Relaxed crystal structures

YbCu4Ag (F-43m), relaxed in r2SCAN:
{"group": "F-43m", "cell": {"a": 7.068}, "sites": [["Yb", "4a", 0, 0, 0], ["Cu", "16e", 0.6241, 0.6241, 0.6241], ["Ag", "4c", 0.25, 0.25, 0.25]]}

LaYCu4 (P6/mmm), relaxed in r2SCAN:
{"group": "P6/mmm", "cell": {"a": 4.256, "c": 7.413}, "sites": [["La", "1a", 0, 0, 0], ["Y", "1b", 0, 0, 0.5], ["Cu", "4h", "1/3", "2/3", 0.2737]]}

LaLuCu4 (P6/mmm), relaxed in r2SCAN:
{"group": "P6/mmm", "cell": {"a": 4.257, "c": 7.173}, "sites": [["La", "1a", 0, 0, 0], ["Lu", "1b", 0, 0, 0.5], ["Cu", "4h", "1/3", "2/3", 0.2882]]}

LaCoCu4 (Cmmm), relaxed in r2SCAN:
{"group": "Cmmm", "cell": {"a": 5.103, "b": 9.051, "c": 3.971}, "sites": [["La", "2a", 0, 0, 0], ["Cu", "4i", 0, 0.3379, 0], ["Cu", "4f", 0.25, 0.25, 0.5], ["Co", "2c", 0.5, 0, 0.5]]}

ScTiCu4 (P4/nmm), relaxed in PBE:
{"group": "P4/nmm", "origin": 2, "cell": {"a": 3.152, "c": 17.549}, "sites": [["Ti", "2c", 0.25, 0.25, 0.0477], ["Cu", "2c", 0.25, 0.25, 0.8679], ["Cu", "2c", 0.25, 0.25, 0.2057], ["Cu", "2c", 0.25, 0.25, 0.7236], ["Sc", "2c", 0.25, 0.25, 0.3721], ["Cu", "2c", 0.25, 0.25, 0.5347]]}

LaGdCu4 (P6/mmm), relaxed in r2SCAN:
{"group": "P6/mmm", "cell": {"a": 4.265, "c": 7.444}, "sites": [["La", "1a", 0, 0, 0], ["Gd", "1b", 0, 0, 0.5], ["Cu", "4h", "1/3", "2/3", 0.2701]]}
